Relaxed crystal structures

HfW2O6 (P-31m), relaxed in r2SCAN:
{"group": "P-31m", "cell": {"a": 4.888, "c": 5.008}, "sites": [["Hf", "1a", 0, 0, 0], ["W", "2d", "1/3", "2/3", 0.5], ["O", "6k", 0.3306, 0, 0.2588]]}

HfW2O6 (P21/c), relaxed in r2SCAN:
{"group": "P2_1/c", "cell": {"a": 8.783, "b": 4.886, "c": 5.716, "beta": 121.69}, "sites": [["Hf", "2a", 0, 0, 0], ["W", "4e", 0.3541, -0.0082, -0.0175], ["O", "4e", 0.2481, -0.2075, 0.1857], ["O", "4e", 0.1074, 0.1852, -0.2107], ["O", "4e", 0.572, -0.2266, 0.2321]]}

HfW2O6 (Pnnm), relaxed in r2SCAN:
{"group": "Pnnm", "cell": {"a": 14.956, "b": 4.728, "c": 8.647}, "sites": [["Hf", "2a", 0, 0, 0], ["Hf", "4f", 0, 0.5, 0.3285], ["W", "8h", 0.1786, 0.5088, 0.1474], ["W", "4g", 0.3284, 0.5218, 0], ["O", "4g", 0.1148, 0.256, 0], ["O", "8h", 0.1186, 0.2662, 0.3302], ["O", "8h", 0.284, 0.2696, 0.1762], ["O", "4g", 0.2742, 0.307, 0.5], ["O", "4g", 0.4444, 0.2483, 0], ["O", "8h", 0.4376, 0.2361, 0.3417]]}

HfW2O6 (Pbcn), relaxed in r2SCAN:
{"group": "Pbcn", "cell": {"a": 4.842, "b": 5.732, "c": 14.899}, "sites": [["Hf", "4c", 0, 0.416, 0.25], ["W", "8d", -0.0069, 0.0989, 0.4267], ["O", "8d", -0.2291, 0.3698, 0.3698], ["O", "8d", 0.2123, 0.1216, 0.3082], ["O", "8d", -0.2483, 0.159, 0.5325]]}

HfW2O6 (P21/c), relaxed in r2SCAN:
{"group": "P2_1/c", "cell": {"a": 29.623, "b": 4.895, "c": 5.699, "beta": 90.44}, "sites": [["Hf", "4e", 0.0445, 0.0043, 0.178], ["Hf", "4e", 0.132, -0.0042, -0.1792], ["W", "4e", 0.2212, 0.0067, 0.1461], ["W", "4e", 0.295, -0.0083, 0.3478], ["W", "4e", 0.3824, 0.0071, 0.6486], ["W", "4e", 0.4562, -0.0071, 0.8492], ["O", "4e", 0.0133, 0.2771, 0.3906], ["O", "4e", 0.0745, 0.7261, 0.3945], ["O", "4e", 0.1016, 0.2642, 0.5973], ["O", "4e", 0.1608, -0.3012, -0.3741], ["O", "4e", 0.1929, 0.2204, -0.1328], ["O", "4e", 0.2404, -0.2348, 0.4167], ["O", "4e", 0.2755, 0.2304, 0.0778], ["O", "4e", 0.3214, -0.2036, 0.6419], ["O", "4e", 0.3561, 0.2029, 0.3536], ["O", "4e", 0.4012, -0.2236, 0.9248], ["O", "4e", 0.4375, 0.2232, 0.5724], ["O", "4e", 0.4824, -0.2009, 0.1455]]}

HfW2O6 (P21/c), relaxed in r2SCAN:
{"group": "P2_1/a", "cell": {"a": 15.472, "b": 4.787, "c": 8.558, "beta": 103.92}, "sites": [["Hf", "2a", 0, 0, 0], ["Hf", "4e", -0.0006, 0.5079, 0.321], ["W", "4e", 0.1761, 0.006, -0.1306], ["W", "4e", 0.1713, 0.0149, -0.4326], ["W", "4e", 0.3211, 0.0257, -0.2215], ["O", "4e", 0.1112, -0.2386, -0.305], ["O", "4e", 0.1197, -0.2229, 0.0344], ["O", "4e", 0.1168, -0.2523, -0.6356], ["O", "4e", 0.282, -0.2266, -0.0622], ["O", "4e", 0.2788, -0.2287, -0.4147], ["O", "4e", 0.2805, -0.1932, 0.2614], ["O", "4e", 0.4416, -0.2027, -0.1716], ["O", "4e", 0.439, -0.287, 0.1524], ["O", "4e", 0.4397, -0.2334, -0.5176]]}

HfW2O6 (P21/c), relaxed in r2SCAN+rVV10:
{"group": "P2_1/c", "cell": {"a": 29.543, "b": 4.888, "c": 5.683, "beta": 90.44}, "sites": [["Hf", "4e", 0.0445, 0.0048, 0.1794], ["Hf", "4e", 0.1318, -0.0042, -0.1822], ["W", "4e", 0.221, 0.0068, 0.145], ["W", "4e", 0.2949, -0.0082, 0.347], ["W", "4e", 0.3823, 0.0072, 0.6479], ["W", "4e", 0.4563, -0.0072, 0.8489], ["O", "4e", 0.013, 0.2764, 0.3919], ["O", "4e", 0.0745, 0.7267, 0.3957], ["O", "4e", 0.1012, 0.2624, 0.5932], ["O", "4e", 0.1607, -0.3017, -0.3759], ["O", "4e", 0.1925, 0.2218, -0.1329], ["O", "4e", 0.2403, -0.236, 0.4149], ["O", "4e", 0.2753, 0.2314, 0.0776], ["O", "4e", 0.3213, -0.2037, 0.6411], ["O", "4e", 0.356, 0.2029, 0.3528], ["O", "4e", 0.4011, -0.2235, 0.9245], ["O", "4e", 0.4376, 0.223, 0.5718], ["O", "4e", 0.4824, -0.2004, 0.1458]]}
